Relaxed structures from a DFT study of Hf(NH2)(HI)I2 adsorbed on Hf/N-terminated HfN(100)

They can include metastable forms and reference structures, such as a clean host or a free molecule. Learned potentials proposed many of the starting structures, and made any amorphous part.

A slab (H3Hf41I3N41), relaxed in rev-vdW-DF2 with the first 40 atoms held:
88
Lattice="10.1277 0 0 0 10.1277 0 0 0 25" pbc="T T F"
N 0.01 0 6
Hf 5.074 0 6
N 3.048 1.013 6
Hf 8.112 1.013 6
Hf 1.023 2.026 6
N 6.087 2.026 6
Hf 4.061 3.038 6
N 9.125 3.038 6
N 2.035 4.051 6
Hf 7.099 4.051 6
Hf 0.01 5.064 6
N 5.074 5.064 6
Hf 3.048 6.077 6
N 8.112 6.077 6
N 1.023 7.089 6
Hf 6.087 7.089 6
N 4.061 8.102 6
Hf 9.125 8.102 6
Hf 2.035 9.115 6
N 7.099 9.115 6
Hf 0.01 0 8.265
N 5.074 0 8.265
Hf 3.048 1.013 8.265
N 8.112 1.013 8.265
N 1.023 2.026 8.265
Hf 6.087 2.026 8.265
N 4.061 3.038 8.265
Hf 9.125 3.038 8.265
Hf 2.035 4.051 8.265
N 7.099 4.051 8.265
N 0.01 5.064 8.265
Hf 5.074 5.064 8.265
N 3.048 6.077 8.265
Hf 8.112 6.077 8.265
Hf 1.023 7.089 8.265
N 6.087 7.089 8.265
Hf 4.061 8.102 8.265
N 9.125 8.102 8.265
N 2.035 9.115 8.265
Hf 7.099 9.115 8.265
Hf 5.061 0.011 10.518
Hf 8.148 1.026 10.526
Hf 4.029 3.033 10.52
Hf 7.116 4.039 10.516
Hf 0.02 5.028 10.526
Hf 3.04 6.067 10.517
Hf 6.086 7.09 10.512
Hf 9.14 8.119 10.518
Hf 2.028 9.145 10.526
N 0.017 0.001 10.566
N 3.047 1.017 10.566
N 6.089 2.026 10.565
N 9.12 3.039 10.553
N 2.03 4.045 10.571
N 5.076 5.058 10.565
N 8.12 6.079 10.557
N 1.024 7.088 10.572
N 4.055 8.105 10.563
N 7.099 9.122 10.563
Hf 1.021 2.023 10.666
Hf 6.078 2.024 12.701
Hf 5.084 5.073 12.703
Hf 8.108 6.087 12.692
Hf 1.025 7.089 12.714
Hf 4.069 8.099 12.704
Hf 7.103 9.111 12.703
Hf 3.095 1 12.833
N 8.088 1.008 12.798
N 4.102 3.057 12.775
Hf 2.071 4.098 12.83
N 7.079 4.061 12.81
N 10.118 5.096 12.789
N 3.064 6.097 12.828
N 6.09 7.093 12.838
N 9.116 8.069 12.789
N 2.053 9.089 12.794
N 5.114 10.109 12.773
Hf 10.123 10.075 12.822
N 1.016 2.019 12.914
Hf 9.094 3.059 12.86
Hf 1.084 2.196 15.031
N 9.188 3.037 15.119
H 8.478 2.447 15.566
H 9.132 3.962 15.556
I 3.598 0.916 15.768
I 9.883 9.791 15.782
I 2.004 4.655 16.144
H 1.904 4.982 18.021

A slab (H3Hf41I3N41), relaxed in rev-vdW-DF2 with the first 40 atoms held:
88
Lattice="10.1277 0 0 0 10.1277 0 0 0 25" pbc="T T F"
N 0.01 0 6
Hf 5.074 0 6
N 3.048 1.013 6
Hf 8.112 1.013 6
Hf 1.023 2.026 6
N 6.087 2.026 6
Hf 4.061 3.038 6
N 9.125 3.038 6
N 2.035 4.051 6
Hf 7.099 4.051 6
Hf 0.01 5.064 6
N 5.074 5.064 6
Hf 3.048 6.077 6
N 8.112 6.077 6
N 1.023 7.089 6
Hf 6.087 7.089 6
N 4.061 8.102 6
Hf 9.125 8.102 6
Hf 2.035 9.115 6
N 7.099 9.115 6
Hf 0.01 0 8.265
N 5.074 0 8.265
Hf 3.048 1.013 8.265
N 8.112 1.013 8.265
N 1.023 2.026 8.265
Hf 6.087 2.026 8.265
N 4.061 3.038 8.265
Hf 9.125 3.038 8.265
Hf 2.035 4.051 8.265
N 7.099 4.051 8.265
N 0.01 5.064 8.265
Hf 5.074 5.064 8.265
N 3.048 6.077 8.265
Hf 8.112 6.077 8.265
Hf 1.023 7.089 8.265
N 6.087 7.089 8.265
Hf 4.061 8.102 8.265
N 9.125 8.102 8.265
N 2.035 9.115 8.265
Hf 7.099 9.115 8.265
Hf 5.061 0.011 10.518
Hf 8.148 1.026 10.526
Hf 4.029 3.033 10.52
Hf 7.116 4.039 10.516
Hf 0.02 5.028 10.526
Hf 3.04 6.066 10.516
Hf 6.086 7.09 10.512
Hf 9.14 8.119 10.518
Hf 2.028 9.145 10.526
N 0.017 0.001 10.566
N 3.047 1.017 10.566
N 6.089 2.026 10.565
N 9.12 3.039 10.553
N 2.03 4.045 10.571
N 5.076 5.058 10.564
N 8.12 6.079 10.557
N 1.024 7.088 10.572
N 4.055 8.105 10.563
N 7.099 9.122 10.563
Hf 1.021 2.023 10.666
Hf 6.078 2.024 12.701
Hf 5.085 5.073 12.703
Hf 8.108 6.087 12.691
Hf 1.025 7.088 12.714
Hf 4.07 8.099 12.703
Hf 7.103 9.111 12.703
Hf 3.095 1 12.833
N 8.088 1.009 12.797
N 4.103 3.057 12.775
Hf 2.071 4.098 12.83
N 7.079 4.061 12.81
N 10.118 5.096 12.789
N 3.063 6.096 12.827
N 6.09 7.093 12.839
N 9.116 8.069 12.79
N 2.053 9.088 12.794
N 5.114 10.109 12.773
Hf 10.123 10.075 12.822
N 1.016 2.019 12.914
Hf 9.094 3.059 12.859
Hf 1.084 2.197 15.03
N 9.19 3.041 15.119
H 8.479 2.456 15.57
H 9.138 3.97 15.551
I 3.597 0.915 15.768
I 9.878 9.795 15.782
I 2.01 4.655 16.143
H 1.919 4.993 18.018
